Relaxed point defects in Ga3O3N (R-3m)

Each is one defect in a periodic cell, named by the atoms that it adds and removes. Nearby atoms may have rearranged, and its site needn't be the most stable one. Unless it was free, the lattice is the bulk crystal's, which may come from another functional.

One interstitial N atom (Ga36N13O36, charge +1), loosely relaxed in r2SCAN:
85
Lattice="5.841 -6.7446 -4.8519 -2.9205 8.4307 -4.8519 5.841 6.7446 4.8519" pbc="T T T"
Ga 4.453 2.682 -7.458
O 5.761 1.775 -6.087
N 2.916 2.439 -6.117
O 1.321 4.226 -6.081
O 4.522 4.24 -6.089
O 4.319 -0.929 -6.028
O 2.927 6.784 -6.031
N 2.919 1.202 -5.863
Ga 5.822 0.007 -5.299
Ga 2.92 4.977 -5.312
Ga 5.838 3.366 -4.882
Ga 2.923 8.411 -4.864
Ga 5.841 -3.304 -4.445
Ga -0.012 6.734 -4.374
Ga 5.848 6.747 -4.416
Ga 2.925 1.593 -3.979
O 5.845 -5.092 -3.749
O 4.3 -2.52 -3.662
O 7.383 -2.485 -3.688
O 7.223 2.544 -3.712
O -0.012 4.969 -3.676
O 5.852 4.983 -3.691
O 1.516 7.621 -3.676
O 4.328 7.62 -3.684
O 2.919 10.027 -3.695
O 1.385 2.559 -3.632
O 4.464 2.561 -3.644
O -1.568 7.68 -3.581
O 7.403 7.679 -3.595
O 2.918 -0.199 -3.533
N 0.09 10.177 -3.46
N 5.751 10.165 -3.468
N 5.822 -0.026 -3.407
N 2.923 5.038 -3.417
N 8.758 5.003 -3.433
Ga 7.232 9.425 -2.61
Ga 8.749 6.634 -2.479
Ga 4.391 -0.922 -2.378
Ga 7.299 -0.861 -2.437
Ga 5.856 1.662 -2.433
Ga 1.45 4.236 -2.424
Ga 4.397 4.231 -2.423
Ga 7.292 4.177 -2.441
Ga 2.924 6.73 -2.449
Ga 1.478 9.268 -2.444
Ga 4.368 9.257 -2.445
N 8.79 -1.66 -1.453
N -0.002 3.377 -1.463
N 5.843 3.351 -1.462
N 2.921 8.411 -1.469
N 2.885 -1.713 -1.391
O 1.411 0.805 -1.169
O 4.448 0.784 -1.2
O 7.227 0.787 -1.203
O 10.281 0.808 -1.172
O 8.757 3.44 -1.206
O 2.925 3.451 -1.201
O 7.351 5.812 -1.175
O 1.519 5.876 -1.189
O 4.326 5.873 -1.189
O 5.92 8.514 -1.23
O 1.408 10.908 -1.2
O 4.428 10.888 -1.189
O 2.911 13.56 -1.148
Ga 2.955 1.699 -0.475
Ga 8.729 1.69 -0.493
Ga 2.92 11.773 -0.464
Ga 5.856 6.749 -0.442
Ga 8.756 5.032 0.011
Ga 2.924 5.073 -0.016
Ga 5.847 10.1 -0.021
Ga 5.838 3.358 0.424
Ga 2.92 8.419 0.416
O 4.454 9.29 1.148
O 7.338 4.248 1.186
O 4.335 4.28 1.159
O 2.921 6.674 1.168
N 5.856 6.757 1.458
Ga 2.996 3.414 2.409
Ga 8.68 3.389 2.43
Ga 4.375 5.933 2.399
Ga 5.827 8.435 2.438
Ga 4.382 10.927 2.408
Ga 7.281 5.865 2.462
Ga 5.842 6.746 4.828

One interstitial N atom (Ga36N13O36, charge +3), loosely relaxed in r2SCAN:
85
Lattice="5.841 -6.7446 -4.8519 -2.9205 8.4307 -4.8519 5.841 6.7446 4.8519" pbc="T T T"
O 2.917 3.266 -8.43
Ga 4.513 2.626 -7.417
O 4.235 -0.792 -6.096
N 3.082 1.77 -6.114
O 5.757 1.778 -6.079
O 1.427 4.073 -6.086
O 4.416 4.118 -6.067
N 2.338 1.374 -5.366
Ga 5.805 0.022 -5.299
Ga 2.914 5.029 -5.29
Ga 5.831 3.375 -4.882
Ga 5.833 -3.332 -4.394
Ga 0.015 6.731 -4.404
Ga 5.82 6.753 -4.422
O 4.283 -2.491 -3.69
O 7.385 -2.504 -3.688
O 7.213 2.544 -3.721
O -0.013 4.971 -3.686
O 5.849 4.996 -3.708
O 4.325 7.649 -3.692
O 1.508 7.66 -3.706
O 4.466 2.597 -3.622
O -1.563 7.657 -3.586
O 7.421 7.667 -3.555
O 2.939 -0.11 -3.543
O 1.376 2.619 -3.527
N 8.76 4.919 -3.506
N 5.711 10.199 -3.506
N 5.824 -0.014 -3.414
N 2.912 5.074 -3.402
N 0.087 10.189 -3.423
Ga 2.942 1.7 -3.226
Ga 8.777 6.548 -2.65
Ga 7.127 9.399 -2.646
Ga 7.301 -0.842 -2.457
Ga 7.295 4.169 -2.466
Ga 2.922 6.759 -2.452
Ga 4.33 9.296 -2.469
Ga 4.409 -0.924 -2.405
Ga 5.888 1.689 -2.443
Ga 1.411 4.295 -2.391
Ga 4.424 4.296 -2.426
Ga 1.49 9.29 -2.444
N 8.772 -1.658 -1.452
N 5.857 3.39 -1.464
N 2.916 8.432 -1.473
N 2.902 -1.718 -1.423
N -0.039 3.393 -1.416
O 4.374 0.849 -1.278
O 2.923 3.413 -1.252
O 7.416 5.926 -1.253
O 5.837 -1.628 -1.183
O 1.428 0.841 -1.164
O 7.209 0.8 -1.215
O 8.749 3.469 -1.224
O 1.509 5.887 -1.177
O 4.323 5.89 -1.183
O 5.905 8.531 -1.249
O 1.382 10.92 -1.21
O 4.45 10.905 -1.221
O 10.283 0.815 -1.136
O 2.914 13.574 -1.142
Ga 8.709 1.719 -0.523
Ga 2.919 11.761 -0.521
Ga 2.952 1.728 -0.395
Ga 5.856 6.761 -0.445
Ga 0.01 0.016 -0.019
Ga 5.837 -0.003 -0.027
Ga 2.92 5.086 -0.015
Ga 8.752 5.077 -0.034
Ga 5.846 10.115 -0.03
Ga 5.834 3.389 0.411
Ga 2.917 8.424 0.411
O 5.816 1.616 1.132
O 7.35 4.302 1.147
O 4.469 9.286 1.143
O 4.318 4.283 1.151
O 2.921 6.683 1.173
N 5.856 6.769 1.46
Ga 2.97 3.424 2.42
Ga 8.687 3.401 2.398
Ga 4.373 5.929 2.391
Ga 7.267 5.852 2.449
Ga 4.367 10.902 2.399
Ga 5.777 8.448 2.453

One interstitial N atom (Ga36N13O36, charge -1), loosely relaxed in r2SCAN:
85
Lattice="5.841 -6.7446 -4.8519 -2.9205 8.4307 -4.8519 5.841 6.7446 4.8519" pbc="T T T"
O 2.961 3.278 -8.552
Ga 4.373 2.514 -7.285
Ga 1.472 2.591 -7.274
Ga -0.039 5.082 -7.165
N 2.901 1.693 -6.323
O 4.303 -0.803 -6.184
O 5.82 1.731 -6.016
O 4.425 4.179 -6.036
O 1.373 4.121 -5.911
O 2.98 6.88 -5.888
Ga 2.901 5.073 -5.303
Ga 5.788 -0.092 -5.25
Ga 5.806 3.355 -4.862
Ga 2.961 8.471 -4.805
Ga 5.998 -3.46 -4.597
Ga 2.932 1.664 -4.441
Ga -0.026 6.764 -4.363
Ga 5.826 6.757 -4.419
N 4.477 -2.542 -4.267
O 7.419 -2.525 -3.696
O 2.933 -0.084 -3.666
O 1.419 2.512 -3.712
O 4.436 2.559 -3.673
O 7.211 2.565 -3.701
O -0.009 4.994 -3.694
O 5.824 4.988 -3.687
O -1.552 7.643 -3.682
O 7.345 7.645 -3.69
O 2.926 10.065 -3.65
O 1.517 7.63 -3.645
O 4.339 7.64 -3.626
N 5.821 -0.003 -3.35
N 2.931 5.066 -3.399
N 8.739 5.075 -3.442
N 0.002 10.104 -3.391
N 5.837 10.161 -3.365
O 4.581 -2.62 -2.844
Ga 1.48 4.205 -2.495
Ga 7.294 4.22 -2.469
Ga 8.739 6.761 -2.467
Ga 7.271 -0.869 -2.404
Ga 5.878 1.69 -2.413
Ga 4.376 4.205 -2.428
Ga 2.906 6.745 -2.416
Ga 1.445 9.255 -2.406
Ga 4.39 9.275 -2.409
Ga 4.348 -0.794 -2.303
N 0.055 3.341 -1.61
N 8.751 -1.692 -1.457
N 5.84 3.383 -1.462
N 2.822 -1.62 -1.367
N 2.914 8.429 -1.449
O 8.706 3.428 -1.333
O 1.389 0.83 -1.185
O 10.288 0.824 -1.182
O 2.925 3.433 -1.179
O 1.514 5.849 -1.165
O 4.308 5.86 -1.173
O 7.358 5.869 -1.187
O 5.828 8.49 -1.183
O 1.373 10.914 -1.179
O 4.419 10.918 -1.16
O 4.463 0.832 -1.134
O 7.266 0.837 -1.142
Ga 5.835 6.741 -0.452
Ga 2.893 11.813 -0.457
Ga 2.921 1.68 -0.429
Ga 8.81 1.778 -0.411
Ga 8.775 5.058 -0.056
Ga 2.922 5.054 -0.001
Ga 5.828 10.083 0.019
Ga 5.857 3.385 0.433
Ga 2.893 8.424 0.434
O 4.423 9.295 1.141
O 4.331 4.25 1.176
O 7.384 4.257 1.181
O 2.904 6.671 1.18
N 5.825 6.729 1.439
Ga 2.92 3.367 2.418
Ga 4.354 5.913 2.428
Ga 7.287 5.906 2.413
Ga 5.849 8.411 2.372
Ga 4.376 10.974 2.4
O 5.801 5.138 3.659
Ga 5.834 6.75 4.837

One interstitial N atom (Ga36N13O36, charge -3), loosely relaxed in r2SCAN:
85
Lattice="5.841 -6.7446 -4.8519 -2.9205 8.4307 -4.8519 5.841 6.7446 4.8519" pbc="T T T"
Ga 2.946 0.075 -7.31
Ga 1.648 2.919 -7.314
Ga 4.176 2.952 -7.319
N 2.9 4.468 -7.266
Ga 4.394 -2.5 -7.189
Ga 0.004 5.083 -7.225
Ga 5.882 5.076 -7.231
N 2.921 1.765 -6.34
O 4.305 -0.824 -6.023
O 5.929 1.721 -5.984
O 1.079 4.232 -5.764
O 4.76 4.231 -5.787
Ga 2.915 5.052 -5.48
Ga 5.864 -0.01 -5.295
Ga 2.891 -1.633 -4.857
Ga 5.96 3.283 -4.811
Ga 2.904 1.74 -4.439
Ga 0.001 6.688 -4.406
Ga 5.846 6.699 -4.411
Ga 5.843 -3.406 -4.216
O 5.848 -5.418 -4.129
O 4.198 -2.37 -3.722
O 7.49 -2.394 -3.729
O 2.911 -0.011 -3.695
O -1.521 7.506 -3.732
O 7.367 7.511 -3.721
O 1.513 7.627 -3.683
O 4.335 7.626 -3.68
O 2.924 10.042 -3.672
O 1.375 2.544 -3.622
O 4.459 2.531 -3.648
O 7.288 2.548 -3.632
O -0.048 4.99 -3.556
O 5.893 4.988 -3.584
N 2.916 5.047 -3.484
N 5.854 0.011 -3.399
N 8.773 5.054 -3.358
N -0.016 10.144 -3.395
N 5.858 10.15 -3.389
Ga 1.479 -0.823 -2.482
Ga 4.377 4.203 -2.492
Ga 2.919 6.723 -2.483
Ga 7.301 -0.86 -2.436
Ga 4.384 -0.833 -2.432
Ga 5.842 1.68 -2.394
Ga 1.448 4.207 -2.442
Ga 7.307 4.249 -2.39
Ga 1.408 9.225 -2.412
Ga 4.43 9.244 -2.405
Ga 0.01 1.679 -2.318
N 2.915 -1.658 -1.452
N 8.775 -1.663 -1.455
N 5.84 3.375 -1.451
N 2.926 8.403 -1.482
N 0.005 3.382 -1.354
O 1.469 0.764 -1.293
O 10.21 0.772 -1.296
O 4.438 0.839 -1.166
O 7.254 0.842 -1.165
O 2.935 3.436 -1.216
O 8.75 3.459 -1.159
O 4.32 5.846 -1.208
O 1.54 5.865 -1.219
O 7.366 5.898 -1.162
O 1.477 10.891 -1.182
O 4.373 10.889 -1.174
O 5.847 -1.479 -1.149
O 5.766 8.477 -1.134
Ga 2.883 1.681 -0.447
Ga 8.802 1.687 -0.438
Ga 5.823 6.755 -0.442
Ga 2.928 11.769 -0.396
Ga 2.921 14.921 -0.065
Ga 5.848 0.04 0.011
Ga 2.949 5.056 -0.045
Ga 5.723 10.034 0.071
Ga 5.846 3.366 0.437
Ga 2.935 8.419 0.409
O 2.934 6.686 1.135
O 4.345 4.256 1.159
O 7.336 4.271 1.169
O 4.401 9.303 1.24
N 5.835 6.757 1.442
Ga 4.357 5.925 2.365
O 5.84 5.044 3.582

One interstitial N atom (Ga36N13O36, charge +2, atomic moments summing to 0.8 μB), loosely relaxed in r2SCAN:
85
Lattice="5.841 -6.7446 -4.8519 -2.9205 8.4307 -4.8519 5.841 6.7446 4.8519" pbc="T T T"
O 2.909 3.274 -8.472
Ga 4.493 2.609 -7.385
N 2.994 1.686 -6.424
O 4.251 -0.805 -6.084
O 5.783 1.776 -6.06
O 1.425 4.086 -6.075
O 4.426 4.135 -6.05
O 2.922 6.798 -6.021
N 2.493 1.459 -5.378
Ga 5.807 0.02 -5.289
Ga 2.914 5.028 -5.281
Ga 5.838 3.379 -4.867
Ga 5.827 -3.343 -4.386
Ga 0.005 6.737 -4.397
Ga 5.809 6.746 -4.436
O 4.29 -2.492 -3.677
O 7.372 -2.499 -3.68
O 7.219 2.55 -3.703
O -0.015 4.983 -3.677
O 5.842 4.995 -3.695
O 1.508 7.645 -3.685
O 4.315 7.641 -3.686
O 7.37 7.644 -3.653
O 4.491 2.606 -3.596
O -1.555 7.648 -3.641
O 2.941 -0.132 -3.537
Ga 2.921 1.712 -3.527
O 1.333 2.641 -3.522
N 8.757 4.954 -3.486
N 5.734 10.183 -3.483
N 5.822 -0.01 -3.4
N 2.911 5.065 -3.389
N 0.064 10.172 -3.426
Ga 8.742 6.6 -2.63
Ga 7.151 9.347 -2.627
Ga 7.296 4.186 -2.45
Ga 4.337 9.293 -2.453
Ga 4.406 -0.909 -2.387
Ga 7.3 -0.845 -2.447
Ga 5.886 1.684 -2.417
Ga 1.412 4.29 -2.377
Ga 4.415 4.288 -2.4
Ga 2.921 6.758 -2.438
Ga 1.479 9.284 -2.438
N 8.766 -1.669 -1.462
N 2.913 8.436 -1.464
N 2.907 -1.716 -1.418
N -0.041 3.399 -1.407
N 5.857 3.386 -1.449
O 1.416 0.835 -1.17
O 4.42 0.819 -1.216
O 7.222 0.797 -1.197
O 10.275 0.817 -1.16
O 2.919 3.444 -1.21
O 8.752 3.471 -1.209
O 1.509 5.892 -1.167
O 4.329 5.896 -1.174
O 7.402 5.903 -1.248
O 5.887 8.535 -1.247
O 1.38 10.92 -1.201
O 4.451 10.91 -1.204
Ga 8.718 1.716 -0.505
Ga 2.916 11.769 -0.506
Ga 2.948 1.718 -0.423
Ga 5.879 6.777 -0.448
Ga 5.832 0.002 -0.009
Ga 2.924 5.081 -0.007
Ga 8.755 5.08 -0.023
Ga 5.845 10.118 -0.016
Ga 5.841 3.389 0.429
Ga 2.916 8.428 0.421
O 5.822 1.623 1.153
O 4.321 4.279 1.161
O 7.357 4.293 1.157
O 2.919 6.682 1.175
O 4.456 9.297 1.151
N 5.862 6.775 1.457
Ga 2.953 3.41 2.417
Ga 8.715 3.391 2.41
Ga 4.375 5.923 2.393
Ga 4.37 10.933 2.409
Ga 7.275 5.86 2.453
Ga 5.777 8.455 2.458
O 5.83 5.135 3.687
Ga 5.846 6.758 4.815

One interstitial N atom (Ga36N13O36, charge -2, atomic moments summing to 0.7 μB), loosely relaxed in r2SCAN:
85
Lattice="5.841 -6.7446 -4.8519 -2.9205 8.4307 -4.8519 5.841 6.7446 4.8519" pbc="T T T"
Ga 4.445 2.485 -7.337
Ga 1.727 2.988 -7.267
N 2.701 4.714 -7.282
Ga 4.371 -2.492 -7.189
N 2.911 1.759 -6.331
O 5.89 1.713 -6.052
O 4.273 -0.819 -6.032
O 4.616 4.103 -5.978
O 1.093 4.231 -5.728
Ga 2.907 5.069 -5.435
Ga 5.842 -0.027 -5.304
Ga 5.887 3.322 -4.858
Ga 2.883 1.736 -4.43
Ga 0.031 6.693 -4.398
Ga 5.852 6.72 -4.425
Ga 5.861 -3.374 -4.268
O 6.057 -5.373 -3.937
O 4.172 -2.355 -3.75
O 7.496 -2.425 -3.743
O 2.887 -0.011 -3.69
O 4.45 2.54 -3.681
O 7.245 2.55 -3.684
O 5.854 4.967 -3.67
O -1.49 7.534 -3.662
O 7.375 7.542 -3.734
O 1.54 7.631 -3.679
O 4.354 7.632 -3.672
O 2.979 10.051 -3.677
O 1.365 2.546 -3.604
O -0.062 4.996 -3.55
N 2.918 5.053 -3.475
N 5.856 -0.001 -3.41
N 8.747 5.057 -3.37
N 0.064 10.112 -3.425
N 5.911 10.149 -3.363
Ga 1.473 -0.815 -2.459
Ga 4.368 4.201 -2.487
Ga 2.922 6.733 -2.478
Ga 4.387 -0.851 -2.436
Ga 7.307 -0.858 -2.434
Ga 5.841 1.677 -2.426
Ga 1.442 4.213 -2.436
Ga 7.294 4.212 -2.426
Ga 8.683 6.796 -2.442
Ga 4.486 9.218 -2.401
Ga 1.512 9.285 -2.429
Ga -0.009 11.788 -2.432
Ga 5.801 11.83 -2.37
Ga -0.003 1.683 -2.336
N 8.766 -1.701 -1.465
N 5.831 3.373 -1.472
N 2.95 8.411 -1.469
N 2.913 -1.656 -1.442
N -0.012 3.383 -1.36
O 1.444 0.77 -1.258
O 4.453 0.84 -1.189
O 7.277 0.849 -1.18
O 10.266 0.772 -1.198
O 2.928 3.439 -1.223
O 8.73 3.455 -1.168
O 4.319 5.85 -1.208
O 1.536 5.869 -1.212
O 7.332 5.885 -1.175
O 1.437 10.901 -1.179
O 4.372 10.896 -1.169
O 5.862 -1.461 -1.128
O 5.778 8.482 -1.1
Ga 2.904 1.681 -0.465
Ga 8.802 1.7 -0.412
Ga 5.809 6.756 -0.425
Ga 2.911 11.782 -0.409
Ga 5.867 0.056 0.004
Ga 2.959 5.063 -0.04
Ga 8.702 5.114 -0.01
Ga 2.926 15.022 -0.04
Ga 5.714 10.045 0.086
Ga 5.844 3.371 0.421
Ga 2.923 8.417 0.422
O 4.345 4.252 1.155
O 7.324 4.271 1.179
O 2.938 6.681 1.155
O 4.386 9.304 1.259
N 5.819 6.754 1.461
Ga 4.37 5.89 2.401
O 5.851 5.078 3.63

One interstitial Ga atom (Ga37N12O36, charge +3), loosely relaxed in r2SCAN:
85
Lattice="5.841 -6.7446 -4.8519 -2.9205 8.4307 -4.8519 5.841 6.7446 4.8519" pbc="T T T"
Ga 4.45 2.406 -7.281
Ga 2.921 5.055 -7.278
N 2.93 1.682 -6.362
O 1.552 4.269 -6.069
O 4.302 4.257 -6.054
O 2.922 6.652 -6.056
O 4.333 -0.911 -6.023
O 5.835 1.752 -5.99
Ga 5.827 -0.014 -5.244
Ga 2.939 5.068 -4.929
Ga 5.829 -3.38 -4.777
Ga 5.86 3.351 -4.812
Ga 2.919 8.462 -4.811
Ga 2.939 1.695 -4.463
Ga 0.018 6.75 -4.459
Ga 5.832 6.734 -4.429
O 1.429 2.594 -3.757
O 0.039 4.994 -3.751
O 5.842 -4.973 -3.652
O 4.462 -2.576 -3.652
O 2.932 -0.071 -3.716
O 4.433 2.592 -3.682
O 5.809 4.975 -3.686
O -1.52 7.624 -3.717
O 1.543 7.6 -3.688
O 4.3 7.607 -3.687
O 7.374 7.628 -3.717
O 7.21 -2.588 -3.634
O 7.239 2.552 -3.647
O 2.917 10.059 -3.643
N 8.742 5.062 -3.423
N -0.006 10.106 -3.351
N 5.849 10.121 -3.376
N 5.835 0.001 -3.345
N 2.947 5.074 -3.179
Ga 7.252 9.166 -2.455
Ga 4.316 -0.726 -2.427
Ga 7.354 -0.742 -2.402
Ga 5.844 1.702 -2.407
Ga 1.464 4.214 -2.428
Ga 7.303 4.214 -2.428
Ga 8.765 6.724 -2.446
Ga 1.468 9.262 -2.411
Ga 4.371 9.267 -2.424
Ga 0.111 11.792 -2.41
Ga 4.415 4.208 -2.328
Ga 2.926 6.774 -2.328
N -0.022 3.355 -1.677
N 2.93 -1.679 -1.503
N 8.755 -1.695 -1.478
N 5.863 3.365 -1.432
N 2.914 8.445 -1.436
O 1.381 0.827 -1.167
O 10.306 0.82 -1.169
O 8.796 3.451 -1.169
O 7.368 5.873 -1.207
O 5.854 8.511 -1.192
O 4.457 10.929 -1.185
O 4.445 0.803 -1.137
O 7.231 0.799 -1.137
O 2.886 3.433 -1.102
O 1.497 5.834 -1.095
O 4.335 5.878 -1.122
O 1.377 10.91 -1.149
Ga 2.917 11.803 -0.45
Ga 2.907 1.677 -0.396
Ga 8.775 1.693 -0.426
Ga 5.863 6.745 -0.444
Ga 2.938 5.065 0.012
Ga 8.747 5.073 -0.041
Ga 5.835 10.109 -0.018
Ga 5.848 3.37 0.447
Ga 2.905 8.427 0.443
O 7.389 4.26 1.147
O 4.434 9.295 1.118
O 4.309 4.243 1.182
O 2.913 6.659 1.189
N 5.851 6.726 1.435
Ga 5.839 8.398 2.325
Ga 4.35 10.963 2.323
Ga 8.653 3.378 2.409
Ga 4.395 5.902 2.424
Ga 7.297 5.91 2.41
O 5.848 5.113 3.641
Ga 5.847 6.713 4.811

One interstitial Ga atom (Ga37N12O36, charge +1), loosely relaxed in r2SCAN:
85
Lattice="5.841 -6.7446 -4.8519 -2.9205 8.4307 -4.8519 5.841 6.7446 4.8519" pbc="T T T"
O 2.897 3.319 -8.527
Ga 2.923 0.012 -7.281
Ga 4.396 2.53 -7.275
Ga 5.836 5.071 -7.262
N 2.927 1.698 -6.31
O 1.36 4.133 -6.088
O 4.351 -0.838 -6.035
O 5.844 1.777 -6.026
O 4.463 4.153 -6.03
Ga 5.884 0.028 -5.301
Ga 2.913 4.956 -5.317
Ga 2.252 8.023 -5.042
Ga 2.908 -1.628 -4.9
Ga 0.067 3.376 -4.796
Ga 5.846 3.355 -4.843
Ga 5.882 -3.349 -4.411
Ga 2.949 1.702 -4.424
Ga -0.158 6.653 -4.427
Ga 5.927 6.678 -4.37
O 4.284 -2.529 -3.733
O 7.379 -2.482 -3.662
O 2.92 -0.069 -3.722
O 4.456 2.569 -3.667
O 7.228 2.58 -3.667
O 5.863 4.939 -3.653
O 0.007 4.953 -3.661
O -1.557 7.632 -3.678
O 7.415 7.639 -3.69
O 1.445 2.582 -3.649
O 1.303 7.498 -3.547
N 5.76 10.07 -3.493
N 5.869 0.009 -3.383
N 2.933 5.07 -3.422
N 8.773 5.076 -3.411
O 4.602 7.549 -3.361
N 0.013 10.128 -3.409
O 2.992 10.327 -3.371
Ga 4.35 -0.883 -2.603
Ga 7.298 9.245 -2.457
Ga 1.466 -0.828 -2.431
Ga 7.319 -0.831 -2.403
Ga 0.055 1.688 -2.443
Ga 5.843 1.691 -2.402
Ga 1.482 4.243 -2.398
Ga 4.389 4.209 -2.42
Ga 7.307 4.208 -2.438
Ga -1.434 4.253 -2.442
Ga 2.967 6.739 -2.42
Ga 1.471 9.309 -2.413
Ga 4.382 9.27 -2.083
N 2.928 -1.69 -1.466
N 0.009 3.374 -1.452
O 5.754 -1.814 -1.353
N 8.755 -1.671 -1.408
O 7.619 1.037 -1.402
N 5.848 3.361 -1.412
N 2.865 8.399 -1.399
O 4.256 0.824 -1.34
O 1.399 0.806 -1.178
O 10.408 0.803 -1.193
O 2.919 3.481 -1.174
O 8.814 3.563 -1.213
O 4.32 5.847 -1.159
O 1.546 5.864 -1.169
O 7.35 5.88 -1.213
O 1.378 10.935 -1.158
O 5.882 8.53 -1.115
O 4.495 10.941 -1.112
Ga 9.092 1.887 -0.532
Ga 2.87 1.736 -0.447
Ga 5.84 6.73 -0.438
Ga 2.899 11.803 -0.442
Ga 0.037 -0.003 -0.005
Ga 2.919 5.078 0.014
Ga 7.014 0.682 0.353
Ga 5.825 3.487 0.479
Ga 2.899 8.415 0.513
O 4.289 4.296 1.206
O 7.402 4.303 1.158
O 2.935 6.656 1.193
O 4.453 9.304 1.186
N 5.855 6.746 1.441
Ga 8.728 3.368 2.392
Ga 4.388 5.913 2.433
O 5.86 5.118 3.659

One interstitial Ga atom (Ga37N12O36, charge +2, atomic moments summing to 0.9 μB), loosely relaxed in r2SCAN:
85
Lattice="5.841 -6.7446 -4.8519 -2.9205 8.4307 -4.8519 5.841 6.7446 4.8519" pbc="T T T"
Ga 4.447 2.413 -7.278
N 2.929 1.683 -6.353
O 4.331 -0.9 -6.037
O 5.839 1.751 -5.997
O 1.498 4.236 -6.031
O 4.356 4.224 -6.008
O 2.922 6.716 -6.011
Ga 5.828 -0.014 -5.256
Ga 2.933 5.063 -4.953
Ga 5.833 -3.383 -4.754
Ga 5.852 3.36 -4.819
Ga 2.919 8.448 -4.819
Ga 2.936 1.697 -4.451
Ga 0.018 6.749 -4.448
Ga 5.83 6.733 -4.421
O 5.845 -5.033 -3.694
O 7.268 -2.553 -3.676
O 4.411 -2.542 -3.698
O 2.928 -0.068 -3.71
O 1.424 2.585 -3.74
O 4.434 2.583 -3.669
O 7.235 2.557 -3.652
O 0.028 4.996 -3.735
O 5.819 4.98 -3.669
O -1.516 7.618 -3.709
O 1.536 7.604 -3.672
O 4.307 7.61 -3.672
O 7.37 7.621 -3.709
O 2.919 10.052 -3.648
N 5.837 0 -3.354
N 8.743 5.062 -3.424
N -0.005 10.106 -3.358
N 5.85 10.121 -3.381
N 2.946 5.073 -3.194
Ga 5.843 -3.373 -2.427
Ga 4.319 -0.73 -2.427
Ga 7.355 -0.742 -2.405
Ga 5.84 1.701 -2.411
Ga 1.462 4.214 -2.427
Ga 7.304 4.213 -2.428
Ga 8.766 6.726 -2.444
Ga 7.252 9.169 -2.449
Ga 1.467 9.26 -2.413
Ga 4.371 9.266 -2.427
Ga 0.111 11.794 -2.415
Ga 4.412 4.204 -2.332
Ga 2.924 6.772 -2.331
N -0.022 3.355 -1.66
N 2.931 -1.68 -1.496
N 8.756 -1.695 -1.473
N 5.864 3.365 -1.431
N 2.915 8.445 -1.434
O 1.389 0.821 -1.182
O 10.3 0.815 -1.183
O 8.787 3.446 -1.185
O 7.371 5.869 -1.202
O 5.848 8.501 -1.194
O 1.388 10.916 -1.158
O 4.445 10.93 -1.189
O 4.442 0.808 -1.145
O 7.236 0.807 -1.145
O 2.896 3.431 -1.119
O 1.5 5.843 -1.113
O 4.331 5.872 -1.122
Ga 2.917 11.808 -0.451
Ga 2.906 1.678 -0.407
Ga 8.778 1.693 -0.434
Ga 5.862 6.738 -0.446
Ga 2.931 5.061 0.015
Ga 8.755 5.066 -0.035
Ga 5.834 10.11 -0.018
Ga 5.849 3.363 0.448
Ga 2.904 8.433 0.444
O 4.435 9.3 1.121
O 4.321 4.24 1.186
O 7.378 4.255 1.155
O 2.917 6.67 1.191
N 5.85 6.726 1.434
Ga 5.842 8.4 2.33
Ga 4.352 10.967 2.331
Ga 8.656 3.378 2.412
Ga 4.393 5.904 2.424
Ga 7.3 5.91 2.41
O 5.848 5.12 3.645
Ga 5.848 6.722 4.817

O in place of one N atom (Ga36N11O37, charge +1), loosely relaxed in r2SCAN:
84
Lattice="5.841 -6.7446 -4.8519 -2.9205 8.4307 -4.8519 5.841 6.7446 4.8519" pbc="T T T"
O 2.918 3.273 -8.461
Ga 4.423 2.554 -7.312
O 2.918 1.683 -6.267
O 5.791 1.757 -6.05
O 4.288 -0.845 -6.047
O 1.415 4.136 -6.041
O 4.422 4.134 -6.043
Ga 5.835 -0.001 -5.29
Ga 2.92 5.054 -5.288
Ga 5.845 3.371 -4.861
Ga 5.843 -3.376 -4.405
Ga -0.003 6.747 -4.407
Ga 5.843 6.747 -4.409
Ga 2.921 1.686 -4.333
O 4.313 -2.497 -3.682
O 7.366 -2.5 -3.674
O 2.918 -0.072 -3.687
O 1.398 2.565 -3.686
O 4.442 2.566 -3.694
O 7.229 2.553 -3.693
O -0.004 4.984 -3.678
O 5.842 4.985 -3.686
O 1.518 7.626 -3.68
O 4.322 7.626 -3.678
O 2.92 10.046 -3.686
O -1.549 7.636 -3.613
O 7.387 7.638 -3.611
N 5.836 -0.006 -3.402
N 8.761 5.025 -3.419
N 2.919 5.059 -3.4
N 0.024 10.13 -3.417
N 5.814 10.134 -3.415
Ga 8.758 6.691 -2.463
Ga 7.257 9.301 -2.459
Ga 4.386 -0.854 -2.422
Ga 7.301 -0.847 -2.428
Ga 5.848 1.679 -2.429
Ga 1.458 4.228 -2.418
Ga 4.382 4.229 -2.425
Ga 7.3 4.198 -2.442
Ga 2.92 6.744 -2.429
Ga 1.471 9.278 -2.441
Ga 4.37 9.276 -2.437
N 2.914 -1.687 -1.451
N 5.841 3.374 -1.468
N 2.919 8.429 -1.46
N 8.764 -1.691 -1.448
N -0.001 3.369 -1.45
O 5.84 -1.623 -1.178
O 1.394 0.805 -1.155
O 4.446 0.803 -1.188
O 7.234 0.803 -1.184
O 10.284 0.804 -1.154
O 2.921 3.45 -1.186
O 8.759 3.449 -1.187
O 1.518 5.869 -1.174
O 4.322 5.872 -1.175
O 7.389 5.903 -1.194
O 5.888 8.505 -1.193
O 1.391 10.915 -1.186
O 4.448 10.917 -1.183
O 2.919 13.562 -1.156
Ga 2.934 1.694 -0.451
Ga 2.917 11.785 -0.453
Ga 8.745 1.692 -0.449
Ga 5.843 6.745 -0.432
Ga 5.841 -0.003 -0.005
Ga 11.68 0 0
Ga 2.921 5.061 -0.002
Ga 8.759 5.052 -0.006
Ga 5.836 10.117 -0.004
Ga 5.837 3.373 0.425
Ga 2.92 8.422 0.43
O 4.32 4.258 1.173
O 7.359 4.264 1.165
O 2.919 6.669 1.18
O 4.451 9.298 1.166
N 5.842 6.748 1.462
Ga 2.932 3.376 2.418
Ga 8.745 3.379 2.42
Ga 4.377 5.901 2.425
Ga 7.292 5.896 2.432
Ga 5.833 8.428 2.433
Ga 4.379 10.942 2.418
